Relaxed point defects in Al2Ge2O7 (C2/c)

Each is one defect in a periodic cell, named by the atoms that it adds and removes. Nearby atoms may have rearranged, and its site needn't be the most stable one. Unless it was free, the lattice is the bulk crystal's, which may come from another functional.

One interstitial P atom (Al16Ge16O56P, charge -2, atomic moments summing to 0.7 μB), loosely relaxed in r2SCAN:
89
Lattice="-3.7431 0 -9.1062 7.1591 -7.7425 0.0108 -7.1591 -7.7425 -0.0108" pbc="T T T"
P -7.983 -6.941 -9.102
Al -1.463 -10.967 -8.962
Al -4.998 -7.099 -8.856
Al -1.442 -3.23 -8.938
Al 2.027 -7.157 -8.838
O -2.54 -12.068 -8.153
O -6.937 -10.931 -8.19
O 0.198 -10.93 -8.175
O -3.335 -7.066 -8.151
O -2.518 -4.404 -8.24
O -3.512 -14.921 -8.081
O -5.972 -8.249 -7.997
O 0.82 -8.142 -8.038
O -2.153 -1.789 -7.998
O -2.086 -9.464 -7.937
O -5.656 -5.575 -7.893
O 1.417 -5.589 -7.926
Ge -2.379 -13.654 -7.401
Ge -6.112 -9.743 -7.151
Ge 0.939 -9.643 -7.192
Ge -2.567 -5.775 -7.207
O -4.615 -2.569 -6.959
O -4.543 -10.396 -6.712
O -1.025 -6.41 -6.681
Ge -3.037 -1.978 -6.471
Ge -2.94 -9.727 -6.387
Ge 0.58 -5.763 -6.38
O -8.171 -6.201 -6.268
Ge -6.496 -5.712 -6.302
O -3.44 -13.417 -5.808
O -7.111 -9.464 -5.701
O -3.531 -5.631 -5.716
O 0.08 -9.462 -5.646
O -2.231 -3.293 -5.559
O -2.966 -8.252 -5.485
O 0.554 -4.296 -5.474
O 0.777 -11.962 -5.438
O -2.113 -10.988 -5.448
O 4.114 -8.364 -5.407
O -5.765 -7.055 -5.388
O 1.352 -7.04 -5.427
Al 3.064 -7.123 -4.802
Al -4.102 -7.182 -4.706
Al -0.614 -3.238 -4.744
Al -0.471 -11.049 -4.63
Al -2.977 -12.333 -4.417
Al -3.193 -4.488 -4.353
Al -6.736 -8.307 -4.321
Al 0.417 -8.278 -4.322
O -5.009 -8.543 -3.755
O -4.262 -3.249 -3.807
O -1.362 -12.314 -3.584
O -4.13 -11.236 -3.637
O 2.07 -8.328 -3.6
O -7.899 -7.22 -3.644
O -0.707 -7.178 -3.584
O -1.517 -4.491 -3.634
O -3.831 -5.982 -3.366
O 3.447 -6.041 -3.396
O -0.262 -2.103 -3.364
O -0.209 -9.799 -3.331
Ge -4.274 -9.787 -2.731
Ge 2.797 -9.68 -2.697
Ge -0.442 -13.608 -2.562
Ge -0.709 -5.733 -2.637
O 0.949 -12.483 -2.4
O 0.913 -5.112 -2.347
O -2.746 -9.058 -2.215
O 4.366 -9.059 -2.217
Ge 2.499 -5.761 -1.92
Ge -1.228 -2.007 -1.863
Ge -1.127 -9.642 -1.821
Ge -4.804 -5.727 -1.823
O -6.146 -7.096 -1.726
O -5.278 -9.875 -1.251
O 1.86 -9.774 -1.178
O -1.553 -13.707 -1.124
O -1.615 -5.976 -1.124
O -3.89 -4.226 -1.113
O 3.265 -4.457 -0.961
O -1.127 -3.506 -1.021
O -0.373 -8.321 -0.893
O 2.411 -7.138 -0.882
O -1.117 -11.03 -0.811
O -0.637 -0.875 -0.664
Al -6.048 -8.345 -0.308
Al -2.242 -12.201 -0.211
Al 1.306 -8.281 -0.177
Al -2.331 -4.444 -0.197

One interstitial P atom (Al16Ge16O56P, atomic moments summing to 0.7 μB), loosely relaxed in r2SCAN:
89
Lattice="-3.7431 0 -9.1062 7.1591 -7.7425 0.0108 -7.1591 -7.7425 -0.0108" pbc="T T T"
Al -5.012 -7.134 -8.951
Al -1.615 -3.281 -8.995
Al -1.392 -10.97 -8.93
Al 2.101 -7.071 -8.937
O -6.209 -8.234 -8.316
O -3.376 -14.772 -8.225
O -7.16 -10.974 -8.224
O 0.233 -11.003 -8.153
O 1.022 -8.224 -8.215
O -2.698 -4.402 -8.239
O -2.564 -12.023 -8.127
O -3.37 -7.162 -8.145
O -1.816 -9.358 -7.959
O -5.537 -5.594 -7.954
O 1.431 -5.554 -7.96
O -2.192 -1.742 -7.988
Ge -2.463 -13.561 -7.297
Ge 0.977 -9.653 -7.261
Ge -6.404 -9.63 -7.331
Ge -2.619 -5.809 -7.251
O -7.992 -6.436 -7.195
P -4.452 -10.741 -7.003
O -1.026 -6.496 -6.944
O -4.641 -2.645 -6.883
Ge -6.516 -5.8 -6.478
Ge -3.08 -1.983 -6.466
Ge -2.692 -9.49 -6.402
Ge 0.516 -5.806 -6.437
O -4.542 -11.715 -5.85
O -7.237 -9.462 -5.753
O 0.133 -9.468 -5.701
O -3.547 -5.623 -5.738
O -3.043 -13.568 -5.648
O -5.794 -7.155 -5.571
O -2.062 -10.879 -5.475
O 1.42 -7.053 -5.543
O -2.319 -3.281 -5.534
O 0.577 -12.189 -5.411
O 4.108 -8.375 -5.408
O -2.876 -8.146 -5.354
O 0.222 -4.488 -5.391
Al -4.16 -7.127 -4.757
Al 3.09 -7.129 -4.77
Al -0.477 -11.013 -4.679
Al -0.713 -3.225 -4.729
Al -3.183 -12.109 -4.509
Al -6.759 -8.321 -4.4
Al 0.456 -8.27 -4.376
Al -3.255 -4.441 -4.384
O -5.081 -8.369 -3.685
O -7.83 -7.156 -3.696
O -0.668 -7.129 -3.713
O -4.383 -3.312 -3.692
O -1.506 -12.172 -3.607
O 2.089 -8.302 -3.622
O -4.097 -11.039 -3.473
O 3.28 -5.888 -3.48
O -1.65 -4.397 -3.531
O -0.188 -9.791 -3.363
O -3.881 -5.94 -3.414
O -0.258 -2.07 -3.406
Ge -0.758 -13.487 -2.702
Ge -4.259 -9.565 -2.65
Ge 2.829 -9.634 -2.711
Ge -0.768 -5.719 -2.731
O 4.412 -9.003 -2.289
O 0.788 -5.023 -2.314
O 0.8 -12.828 -2.186
O -2.705 -8.84 -2.242
Ge 2.363 -5.729 -1.979
Ge -1.164 -9.614 -1.881
Ge -4.764 -5.753 -1.882
Ge -1.163 -1.887 -1.879
O -1.72 -13.683 -1.204
O -5.289 -9.798 -1.212
O 1.929 -9.84 -1.18
O -1.642 -5.967 -1.192
O -4.779 -7.219 -0.988
O 2.373 -7.157 -1.011
O 3.104 -4.484 -0.963
O -0.4 -0.557 -0.975
O -1.283 -11.017 -0.881
O -0.331 -8.36 -0.931
O -3.935 -4.495 -0.927
O -1.152 -3.289 -0.883
Al -2.42 -12.182 -0.252
Al -5.908 -8.301 -0.239
Al 1.349 -8.289 -0.222
Al -2.239 -4.459 -0.199

One interstitial P atom (Al16Ge16O56P, charge +2, atomic moments summing to 0.8 μB), loosely relaxed in r2SCAN:
89
Lattice="-3.7431 0 -9.1062 7.1591 -7.7425 0.0108 -7.1591 -7.7425 -0.0108" pbc="T T T"
Al -4.807 -6.951 -9.017
Al -1.445 -11.028 -8.879
Al 2.063 -7.141 -8.936
Al -1.541 -3.379 -8.94
O -6.319 -7.762 -8.607
P -7.798 -7.61 -8.421
O -2.628 -12.162 -8.293
O -2.562 -4.629 -8.298
O -3.413 -14.901 -8.19
O 1.04 -8.342 -8.226
O -7.056 -11.064 -8.126
O 0.188 -11.029 -8.084
O -3.337 -7.236 -8.072
O -2.543 -2.067 -8.044
O -2.108 -9.566 -7.913
O 1.491 -5.645 -7.927
O -5.431 -5.475 -7.913
Ge -2.716 -13.537 -7.304
O -7.97 -6.322 -7.337
Ge -6.055 -9.901 -7.169
Ge 0.925 -9.688 -7.168
Ge -2.525 -5.923 -7.18
O -4.529 -10.684 -6.67
O -0.966 -6.577 -6.737
O -4.778 -2.672 -6.511
Ge -3.012 -9.808 -6.392
Ge 0.593 -5.841 -6.389
Ge -6.348 -5.708 -6.423
Ge -3.147 -2.045 -6.393
O -3.384 -13.454 -5.7
O -7.124 -9.531 -5.74
O -0.041 -9.49 -5.685
O -3.504 -5.706 -5.694
O 4.196 -8.283 -5.558
O -5.787 -7.16 -5.586
O -2.18 -11.099 -5.503
O 1.406 -7.136 -5.479
O -2.285 -3.296 -5.478
O -3.063 -8.394 -5.416
O 0.521 -4.41 -5.439
O 0.498 -12.21 -5.312
Al -0.602 -3.272 -4.752
Al -0.594 -11.006 -4.668
Al -4.138 -7.23 -4.736
Al 3.067 -7.239 -4.729
Al -6.765 -8.359 -4.397
Al 0.415 -8.342 -4.358
Al -3.139 -4.525 -4.358
Al -3.132 -12.248 -4.338
O -7.879 -7.165 -3.792
O -4.263 -11.1 -3.693
O 2.1 -8.487 -3.68
O -5.124 -8.359 -3.593
O -0.681 -7.205 -3.642
O -1.5 -4.467 -3.598
O -1.51 -12.206 -3.515
O -4.308 -3.559 -3.476
O -3.735 -6.079 -3.368
O 3.384 -6.04 -3.394
O -0.229 -2.105 -3.4
O -0.215 -9.845 -3.329
Ge -0.755 -13.581 -2.686
Ge 2.823 -9.755 -2.678
Ge -4.301 -9.695 -2.718
Ge -0.645 -5.75 -2.733
O 4.4 -9.033 -2.395
O -2.753 -8.986 -2.254
O 0.923 -5.107 -2.313
O 0.825 -13.001 -2.147
Ge 2.465 -5.83 -1.874
Ge -4.669 -5.652 -1.945
Ge -1.187 -1.882 -1.926
Ge -1.167 -9.638 -1.836
O -1.696 -13.716 -1.179
O -5.206 -9.839 -1.176
O -1.539 -5.829 -1.187
O 1.943 -9.889 -1.14
O -0.397 -0.523 -1.069
O 3.219 -4.488 -0.986
O -0.343 -8.328 -0.933
O 2.408 -7.244 -0.894
O -3.879 -4.503 -0.877
O -1.206 -11.004 -0.785
O -1.125 -3.185 -0.811
O -4.709 -7.095 -0.745
Al -2.319 -12.205 -0.194
Al -6.041 -8.517 -0.187
Al 1.322 -8.391 -0.165
Al -2.196 -4.363 -0.17

One interstitial P atom (Al16Ge16O56P, charge +4, atomic moments summing to 0.8 μB), loosely relaxed in r2SCAN:
89
Lattice="-3.7431 0 -9.1062 7.1591 -7.7425 0.0108 -7.1591 -7.7425 -0.0108" pbc="T T T"
Al -1.383 -10.97 -8.952
Al -5.14 -7.183 -8.879
Al 2.074 -7.159 -8.936
Al -1.327 -3.238 -8.929
O -3.414 -14.843 -8.275
O 0.32 -10.847 -8.321
O -2.28 -12.217 -8.166
O -6.84 -10.988 -8.203
O -3.455 -7.076 -8.158
O -2.554 -4.25 -8.249
O -6.412 -8.161 -8.051
O -1.932 -9.435 -7.955
O -8.773 -9.061 -7.988
O -5.664 -5.581 -7.95
O 0.922 -8.01 -7.922
O 1.51 -5.576 -7.935
Ge -2.665 -5.707 -7.358
Ge -2.612 -13.628 -7.286
O -4.266 -10.45 -7.281
P -7.711 -8.194 -7.269
Ge 0.93 -9.6 -7.22
O -8.188 -6.765 -6.972
O -4.588 -2.513 -6.94
Ge -5.921 -10.546 -6.71
O -1.207 -6.322 -6.594
Ge -2.875 -9.694 -6.464
Ge 0.505 -5.971 -6.547
Ge -5.677 -5.499 -6.205
O -7.483 -8.926 -5.926
O -3.8 -5.415 -5.903
O -3.457 -13.41 -5.746
O 0.043 -9.459 -5.692
O 0.542 -4.294 -5.689
Ge -3.487 -2.164 -5.637
O -2.184 -10.983 -5.479
O -3.065 -8.271 -5.504
O -2.177 -3.359 -5.55
O 0.681 -11.971 -5.44
O 4.056 -8.265 -5.378
O -5.738 -7.046 -5.361
O 1.25 -6.988 -5.331
Al -0.554 -10.999 -4.701
Al 2.959 -7.08 -4.69
Al -0.646 -3.504 -4.62
Al -4.162 -7.403 -4.536
Al -3.115 -12.227 -4.385
Al -3.15 -4.599 -4.368
Al -6.816 -8.263 -4.341
Al 0.347 -8.327 -4.3
O -4.116 -3.069 -4.028
O -4.368 -11.144 -3.804
O -1.464 -12.262 -3.665
O -5.172 -8.508 -3.561
O 2.035 -8.336 -3.597
O -1.521 -4.691 -3.648
O -0.843 -7.36 -3.506
O -7.896 -7.255 -3.504
O -0.29 -2.143 -3.544
O -3.842 -5.998 -3.444
O 3.396 -5.968 -3.361
O -0.196 -9.863 -3.347
Ge -4.371 -9.846 -2.67
Ge -0.721 -13.499 -2.647
Ge 2.799 -9.607 -2.647
Ge -0.74 -5.917 -2.586
O 0.892 -12.84 -2.359
O 0.848 -5.194 -2.411
O -2.808 -9.173 -2.233
O 4.398 -9.083 -2.21
Ge -1.17 -9.729 -1.86
Ge -4.732 -5.762 -1.865
Ge 2.425 -5.782 -1.878
Ge -1.149 -1.987 -1.943
O -1.686 -13.76 -1.177
O -5.345 -9.906 -1.161
O 1.829 -9.875 -1.207
O -1.735 -6.045 -1.13
O -3.889 -4.398 -1.096
O -1.089 -3.5 -1.136
O -1.082 -11.231 -1.032
O -4.742 -7.208 -0.951
O 3.231 -4.447 -0.998
O 2.338 -7.178 -0.866
O -0.469 -0.738 -0.883
O -0.501 -8.46 -0.788
Al -2.259 -12.222 -0.262
Al -5.931 -8.313 -0.326
Al -2.252 -4.434 -0.252
Al 1.224 -8.327 -0.174

One interstitial N atom (Al16Ge16NO56, charge -3), loosely relaxed in r2SCAN:
89
Lattice="-3.7431 0 -9.1062 7.1591 -7.7425 0.0108 -7.1591 -7.7425 -0.0108" pbc="T T T"
Al -1.473 -3.337 -9.076
Al 2.161 -7.144 -8.965
Al -4.999 -7.162 -8.946
Al -1.442 -11.115 -8.826
O -3.269 -14.693 -8.556
O -6.954 -10.94 -8.36
O 0.29 -10.959 -8.18
O -6.185 -8.212 -8.238
O -3.369 -7.156 -8.199
O -2.509 -4.42 -8.211
O -2.103 -1.798 -8.119
O -2.051 -9.521 -7.969
O 1.174 -8.221 -8.038
O -5.51 -5.57 -7.974
O 1.454 -5.642 -7.995
O -2.442 -12.206 -7.926
Ge -6.184 -9.691 -7.347
Ge -2.536 -5.877 -7.299
Ge 1.06 -9.699 -7.154
Ge -2.558 -13.835 -7.115
O -7.965 -6.396 -7.018
O -4.59 -10.305 -6.944
O -4.491 -2.625 -6.915
O -1.012 -6.471 -6.66
Ge -2.998 -9.698 -6.488
Ge -6.483 -5.707 -6.479
Ge -2.984 -1.73 -6.529
Ge 0.586 -5.783 -6.436
N 4.291 -7.772 -6.041
O -7.092 -9.427 -5.831
O -3.476 -5.572 -5.777
O -3.602 -13.203 -5.748
O 0.098 -9.424 -5.678
O 0.504 -4.206 -5.736
O -3.05 -8.227 -5.587
O 0.612 -12.042 -5.464
O -5.757 -7.021 -5.518
O -2.221 -10.871 -5.4
O -2.293 -3.03 -5.446
O 1.331 -6.895 -5.283
Al 3.089 -7.12 -4.869
Al -0.54 -10.931 -4.759
Al -4.098 -7.109 -4.812
Al -0.596 -3.21 -4.85
Al -6.713 -8.29 -4.477
Al -3.158 -12.211 -4.361
O 2.45 -8.86 -4.417
Al -3.129 -4.404 -4.406
Al 0.656 -8.293 -4.177
O -4.36 -11.126 -3.764
O -5.049 -8.407 -3.763
O -1.407 -4.565 -3.79
O -1.47 -12.227 -3.656
O -7.795 -7.18 -3.709
O -0.763 -7.34 -3.648
O -0.264 -2.064 -3.49
O 3.44 -6.082 -3.389
O -3.743 -5.987 -3.444
O -0.056 -9.908 -3.332
O -4.088 -3.457 -3.316
Ge -4.307 -9.706 -2.796
Ge -0.689 -5.86 -2.761
Ge -0.696 -13.517 -2.704
Ge 2.77 -9.541 -2.748
O 1.619 -7.899 -2.453
O -2.678 -9.167 -2.399
O 0.893 -12.901 -2.273
O 4.38 -8.868 -2.314
O 0.891 -5.261 -2.258
Ge -1.239 -1.898 -1.998
Ge -1.094 -9.744 -1.887
Ge 2.428 -6.129 -1.878
Ge -4.669 -5.815 -1.925
O -5.281 -9.921 -1.332
O -1.673 -13.783 -1.244
O -4.691 -7.394 -1.214
O -1.619 -6.016 -1.22
O 2.038 -9.962 -1.123
O 3.187 -4.575 -1.072
O -1.247 -3.387 -1.129
O -1.149 -11.224 -1.001
O -0.408 -0.692 -1.007
O -0.397 -8.505 -0.836
O -3.945 -4.674 -0.787
Al -5.865 -8.365 -0.365
O 2.602 -7.042 -0.37
Al -2.354 -12.272 -0.297
Al 1.4 -8.37 -0.343
Al -2.247 -4.478 -0.23

One interstitial N atom (Al16Ge16NO56, charge -1), loosely relaxed in r2SCAN:
89
Lattice="-3.7431 0 -9.1062 7.1591 -7.7425 0.0108 -7.1591 -7.7425 -0.0108" pbc="T T T"
Al -1.448 -10.969 -8.891
Al -5.019 -7.155 -8.914
Al 2.12 -7.15 -8.925
Al -1.532 -3.249 -8.933
O -6.137 -8.31 -8.27
O -2.612 -12.065 -8.199
O -6.993 -11.013 -8.158
O 1.053 -8.307 -8.181
O -3.36 -7.097 -8.17
O -3.398 -14.801 -8.125
O 0.16 -11.049 -8.047
O -2.488 -4.397 -8.045
O -2.08 -9.466 -7.921
O -5.685 -5.659 -7.936
O 1.446 -5.65 -7.942
O -2.084 -1.706 -7.888
Ge -6.181 -9.713 -7.27
Ge -2.613 -13.489 -7.235
Ge 1.018 -9.729 -7.213
Ge -2.554 -5.857 -7.175
O -4.586 -10.339 -6.844
O -8.193 -6.404 -6.84
O -4.567 -2.626 -6.778
O -0.998 -6.565 -6.749
Ge -3.016 -9.672 -6.418
Ge -6.604 -5.795 -6.414
Ge 0.573 -5.85 -6.398
Ge -2.993 -1.933 -6.388
O -7.085 -9.496 -5.754
O -3.511 -13.327 -5.706
O 0.126 -9.5 -5.68
O -3.508 -5.611 -5.689
O -5.807 -7.119 -5.552
O -2.19 -10.953 -5.491
O -3.055 -8.222 -5.495
O 1.401 -7.116 -5.452
O 0.548 -4.403 -5.467
O 0.58 -12.145 -5.392
O 4.152 -8.237 -5.429
O -2.216 -3.216 -5.433
Al -4.167 -7.103 -4.758
Al -0.535 -10.997 -4.715
Al 3.053 -7.116 -4.707
Al -0.547 -3.272 -4.733
Al -3.148 -12.169 -4.364
Al -6.736 -8.333 -4.397
Al 0.519 -8.363 -4.313
Al -3.148 -4.434 -4.337
O -4.273 -11.019 -3.74
O -5.066 -8.301 -3.673
O -0.671 -7.273 -3.667
O -7.833 -7.152 -3.741
O -1.505 -12.2 -3.601
O -1.477 -4.532 -3.618
O -4.226 -3.301 -3.588
O 2.181 -8.34 -3.546
O -3.82 -5.947 -3.376
O 3.393 -5.94 -3.362
O -0.182 -2.089 -3.429
O -0.118 -9.879 -3.346
Ge -4.226 -9.595 -2.762
Ge -0.744 -13.532 -2.688
Ge -0.753 -5.862 -2.687
Ge 3.061 -9.612 -2.609
O -2.613 -8.941 -2.45
O 0.822 -12.855 -2.264
O 0.845 -5.272 -2.297
O 4.666 -9.054 -2.215
Ge -1.106 -9.643 -1.88
Ge 2.45 -5.793 -1.851
Ge -4.746 -5.727 -1.869
Ge -0.841 -2.025 -1.755
O -1.667 -13.705 -1.173
N -5.064 -9.63 -1.172
O -1.692 -6.03 -1.176
O 0.959 -2.819 -1.168
O 2.041 -9.784 -1.135
O -1.218 -11.05 -0.894
O -0.307 -8.355 -0.94
O 3.197 -4.468 -0.95
O -3.978 -4.429 -0.936
O -0.285 -0.529 -0.931
O 2.495 -7.183 -0.834
O -4.69 -7.029 -0.753
O -1.352 -3.376 -0.84
Al -2.327 -12.194 -0.186
Al 1.347 -8.31 -0.181
Al -2.364 -4.529 -0.163
Al -5.793 -8.219 -0.126

One interstitial N atom (Al16Ge16NO56, charge +1), loosely relaxed in r2SCAN:
89
Lattice="-3.7431 0 -9.1062 7.1591 -7.7425 0.0108 -7.1591 -7.7425 -0.0108" pbc="T T T"
Al -1.511 -3.291 -8.967
Al -1.442 -11.027 -8.913
Al 2.097 -7.154 -8.917
Al -5.028 -7.105 -8.945
O -6.272 -8.167 -8.335
O -3.395 -14.862 -8.165
O -2.569 -12.152 -8.205
O -7.015 -10.979 -8.191
O 0.989 -8.286 -8.201
O -2.605 -4.421 -8.242
O 0.197 -11.003 -8.134
O -3.405 -7.153 -8.116
O 1.389 -5.675 -7.966
O -2.084 -1.757 -7.952
O -2.074 -9.488 -7.922
O -5.631 -5.603 -7.941
Ge -6.417 -9.546 -7.359
Ge -2.565 -13.589 -7.24
Ge 0.985 -9.695 -7.22
Ge -2.631 -5.808 -7.227
O -4.589 -11.405 -6.857
O -8.13 -6.48 -6.878
N -4.595 -10.206 -6.834
O -1.069 -6.488 -6.781
O -4.598 -2.616 -6.83
Ge -6.565 -5.807 -6.437
Ge 0.525 -5.848 -6.417
Ge -3.022 -1.95 -6.434
Ge -2.775 -9.548 -6.304
O -3.433 -13.41 -5.693
O -7.123 -9.485 -5.743
O 0.046 -9.499 -5.703
O -3.564 -5.603 -5.724
O -2.175 -10.983 -5.478
O -5.791 -7.153 -5.549
O 1.357 -7.119 -5.489
O 0.533 -4.403 -5.464
O -2.234 -3.257 -5.518
O 0.574 -12.162 -5.41
O 4.133 -8.28 -5.447
O -2.926 -8.171 -5.326
Al -0.522 -11.035 -4.686
Al 3.024 -7.151 -4.728
Al -4.167 -7.104 -4.72
Al -0.592 -3.284 -4.744
Al -6.744 -8.327 -4.376
Al -3.183 -4.447 -4.37
Al -3.137 -12.223 -4.348
Al 0.431 -8.331 -4.341
O -4.276 -11.041 -3.764
O -7.841 -7.182 -3.687
O -4.287 -3.321 -3.652
O -1.499 -12.212 -3.573
O -5.084 -8.362 -3.641
O 2.083 -8.347 -3.594
O -0.681 -7.216 -3.624
O -1.519 -4.486 -3.627
O -0.192 -9.853 -3.35
O -3.815 -5.952 -3.38
O 3.358 -5.972 -3.374
O -0.23 -2.099 -3.41
Ge -0.706 -13.531 -2.672
Ge -4.309 -9.67 -2.71
Ge 2.859 -9.65 -2.663
Ge -0.719 -5.772 -2.695
O 0.854 -12.839 -2.253
O -2.724 -9.048 -2.278
O 4.435 -8.981 -2.269
O 0.857 -5.096 -2.299
Ge -4.729 -5.772 -1.863
Ge 2.416 -5.788 -1.876
Ge -1.148 -1.909 -1.885
Ge -1.139 -9.672 -1.848
O -1.648 -13.717 -1.175
O -5.257 -9.852 -1.209
O -1.633 -5.951 -1.179
O 1.941 -9.839 -1.139
O 3.208 -4.467 -0.977
O -0.372 -0.605 -0.956
O -0.367 -8.364 -0.915
O -4.767 -7.214 -0.931
O 2.392 -7.183 -0.872
O -3.929 -4.484 -0.935
O -1.162 -3.322 -0.907
O -1.171 -11.049 -0.803
Al -2.313 -12.224 -0.211
Al -5.881 -8.33 -0.217
Al 1.294 -8.326 -0.182
Al -2.267 -4.448 -0.189

One interstitial N atom (Al16Ge16NO56, charge +3), loosely relaxed in r2SCAN:
89
Lattice="-3.7431 0 -9.1062 7.1591 -7.7425 0.0108 -7.1591 -7.7425 -0.0108" pbc="T T T"
N -7.73 -7.849 -9.04
Al -1.52 -3.338 -8.963
Al -5.044 -7.086 -8.948
Al 2.202 -7.111 -8.925
Al -1.451 -10.967 -8.795
O -6.571 -8.101 -8.515
O -3.236 -14.766 -8.302
O -6.97 -10.977 -8.294
O -2.606 -4.496 -8.278
O -2.632 -12.008 -8.095
O 0.224 -10.955 -8.102
O -3.437 -7.174 -8.128
O 1.158 -8.176 -8.02
O 1.541 -5.576 -7.951
O -2.018 -9.426 -7.884
O -5.689 -5.64 -7.903
O -2.256 -1.937 -7.922
Ge -2.626 -5.86 -7.25
Ge -2.59 -13.488 -7.224
Ge 0.98 -9.659 -7.155
O -4.569 -9.987 -7.086
Ge -6.195 -10.444 -6.826
O -1.032 -6.454 -6.782
O -8.157 -6.363 -6.834
O -4.686 -2.67 -6.612
Ge 0.577 -5.873 -6.498
Ge -2.964 -9.637 -6.389
Ge -6.579 -5.761 -6.351
Ge -3.11 -1.949 -6.381
O -3.587 -13.34 -5.752
O -3.542 -5.636 -5.751
O 0.525 -4.194 -5.75
O -7.158 -9.513 -5.69
O -0.011 -9.464 -5.691
O 4.101 -8.159 -5.609
O -2.255 -10.987 -5.482
O -5.813 -7.135 -5.518
O -3.003 -8.262 -5.366
O -2.311 -3.165 -5.354
O 0.592 -12.143 -5.279
O 1.273 -6.987 -5.339
Al 3.005 -7.125 -4.76
Al -0.604 -10.999 -4.711
Al -4.177 -7.164 -4.727
Al -0.64 -3.235 -4.639
Al -3.193 -12.216 -4.375
Al -6.752 -8.306 -4.37
Al -3.116 -4.509 -4.436
Al 0.375 -8.353 -4.318
O -4.404 -11.09 -3.798
O 2.111 -8.479 -3.732
O -7.922 -7.204 -3.734
O -1.446 -4.582 -3.709
O -1.548 -12.222 -3.599
O -5.113 -8.342 -3.581
O -0.733 -7.323 -3.484
O 3.381 -6.011 -3.388
O -3.799 -5.94 -3.417
O -4.291 -3.514 -3.355
O -0.184 -9.886 -3.339
O -0.213 -2.098 -3.334
Ge -4.351 -9.719 -2.752
Ge -0.815 -13.567 -2.706
Ge -0.687 -5.819 -2.666
Ge 2.82 -9.586 -2.573
O 0.891 -5.105 -2.411
O -2.769 -9.127 -2.283
O 4.438 -9.022 -2.298
Ge -4.757 -4.986 -2.293
O 0.776 -13.166 -2.015
Ge -1.174 -9.726 -1.863
Ge 2.409 -5.836 -1.907
Ge -1.138 -1.901 -1.833
O -1.745 -13.799 -1.203
O -5.228 -9.826 -1.18
O 1.854 -9.901 -1.128
O -1.565 -5.883 -1.134
O -1.136 -11.203 -0.985
O 2.283 -7.32 -1.035
O 3.173 -4.526 -0.982
O -4.037 -7.068 -0.891
O -1.164 -3.303 -0.855
O -0.329 -0.602 -0.933
O -0.492 -8.446 -0.822
O -3.97 -4.465 -0.825
Al -2.314 -12.248 -0.294
Al 1.201 -8.372 -0.156
Al -5.898 -8.457 -0.086
Al -2.26 -4.432 -0.131

One interstitial N atom (Al16Ge16NO56, charge -2, atomic moments summing to 0.8 μB), loosely relaxed in r2SCAN:
89
Lattice="-3.7431 0 -9.1062 7.1591 -7.7425 0.0108 -7.1591 -7.7425 -0.0108" pbc="T T T"
Al -5.058 -7.134 -8.946
Al 2.236 -7.051 -8.859
Al -1.482 -3.301 -8.909
Al -1.377 -11.131 -8.651
O 0.432 -10.683 -8.504
O -2.768 -12.247 -8.433
O -6.198 -8.287 -8.343
O -6.976 -10.981 -8.19
O -3.396 -7.126 -8.211
O -2.61 -4.415 -8.2
O -3.303 -14.828 -8.101
O 1.046 -8.017 -8.04
O -5.695 -5.611 -7.979
O -2.109 -9.528 -7.851
O 1.539 -5.541 -7.911
O -2.06 -1.773 -7.908
Ge -6.234 -9.64 -7.288
Ge 1.051 -9.567 -7.295
Ge -2.395 -13.468 -7.154
Ge -2.634 -5.843 -7.223
N -1.018 -12.068 -6.828
O -4.643 -10.235 -6.834
O -8.177 -6.876 -6.838
O -1.021 -6.43 -6.83
O -4.554 -2.502 -6.836
Ge -6.799 -5.725 -6.513
Ge -3.087 -9.565 -6.36
Ge 0.593 -5.844 -6.435
Ge -2.965 -1.901 -6.381
O -7.138 -9.515 -5.761
O 0.073 -9.529 -5.804
O -3.5 -13.355 -5.689
O -3.578 -5.539 -5.746
O -3.082 -8.016 -5.613
O -5.892 -7.087 -5.57
O 0.571 -4.414 -5.459
O -2.22 -3.24 -5.479
O 1.355 -7.126 -5.445
O 4.153 -8.29 -5.316
O 0.728 -12.251 -5.218
O -2.47 -10.684 -5.154
Al -0.661 -11.132 -5.006
Al -4.274 -7.05 -4.798
Al 3.018 -7.134 -4.711
Al -0.555 -3.3 -4.748
Al -6.775 -8.303 -4.452
Al 0.434 -8.437 -4.377
Al -3.165 -4.454 -4.364
Al -3.249 -12.182 -4.315
O -1.543 -12.307 -3.723
O -5.09 -8.421 -3.742
O -0.698 -7.321 -3.655
O -1.478 -4.585 -3.694
O 2.07 -8.407 -3.571
O -4.416 -11.207 -3.453
O -0.236 -9.941 -3.49
O -7.805 -7.259 -3.527
O -4.171 -3.325 -3.539
O -3.856 -5.955 -3.402
O -0.243 -2.094 -3.423
O 3.361 -6.019 -3.332
Ge -0.706 -13.485 -2.702
Ge -4.343 -9.654 -2.694
Ge -0.723 -5.87 -2.725
Ge 2.864 -9.655 -2.554
O -2.745 -8.983 -2.392
O 0.851 -12.796 -2.274
O 0.853 -5.253 -2.274
O 4.448 -8.981 -2.16
Ge -1.161 -9.657 -1.998
Ge -4.751 -5.744 -1.859
Ge -1.113 -1.911 -1.87
Ge 2.43 -5.871 -1.825
O -1.599 -13.699 -1.159
O -1.656 -6.018 -1.218
O 1.941 -9.94 -1.061
O -5.212 -9.838 -1.14
O -4.808 -7.263 -1.05
O -1.041 -3.465 -1.114
O -1.28 -11.071 -1.025
O -0.368 -8.409 -0.979
O 2.401 -7.322 -0.896
O 3.186 -4.585 -0.859
O -3.914 -4.566 -0.836
O -0.365 -0.68 -0.82
Al -2.287 -12.197 -0.197
Al 1.269 -8.438 -0.174
Al -2.206 -4.439 -0.248
Al -5.838 -8.305 -0.122
